Relaxed structures from a DFT study of the aqueous equilibrium [ZnCl3(H2O)]⁻ + Cl⁻ ⇌ [ZnCl4]²⁻ + H2O

They can include metastable forms and fragments. Learned potentials proposed many of the starting structures.

A dissolved species (4 Cl and 1 Zn atoms, charge -2, singlet), relaxed in B3LYP-D4 in a continuum of water:
5
pbc="F F F"
Zn 0 0 0
Cl -1.67 1.534 0.525
Cl -0.79 -2.162 0.346
Cl 1.851 0.375 1.361
Cl 0.608 0.253 -2.233

A dissolved species with 12 outer waters (4 Cl, 24 H, 12 O and 1 Zn atoms, charge -2, singlet), relaxed in B3LYP-D4 in a continuum of water:
41
pbc="F F F"
Zn -2.559 -0.114 0.447
Cl -3.813 1.655 1.218
Cl -3.592 -2.169 0.742
Cl -0.561 -0.143 1.673
Cl -2.232 0.159 -1.841
O -1.573 3.862 0.313
H -2.267 3.224 0.574
H -1.293 3.571 -0.587
O -0.565 2.872 -2.102
H 0.351 2.675 -1.791
H -1.029 2.009 -2.079
O 0.402 -3.241 1.785
H -0.04 -3.501 0.935
H 0.157 -2.299 1.875
O -2.054 -3.731 3.215
H -2.594 -3.237 2.569
H -1.152 -3.678 2.836
O 1.685 -0.446 -0.604
H 0.979 -0.359 0.07
H 1.901 0.488 -0.829
O -0.979 -3.765 -0.514
H -0.574 -3.153 -1.177
H -1.807 -3.323 -0.244
O 0.135 -1.978 -2.306
H -0.634 -1.376 -2.351
H 0.783 -1.459 -1.772
O -0.635 4.017 -4.615
H -0.197 3.4 -5.219
H -0.59 3.577 -3.733
O 3.464 -0.759 3.154
H 2.616 -0.323 3.325
H 3.288 -1.346 2.378
O 1.885 2.293 -0.954
H 1.576 2.558 -0.046
H 2.685 2.811 -1.129
O 0.735 2.863 1.447
H 0.44 1.963 1.68
H -0.093 3.291 1.114
O 2.963 -2.386 0.964
H 2.121 -2.81 1.246
H 2.667 -1.695 0.332
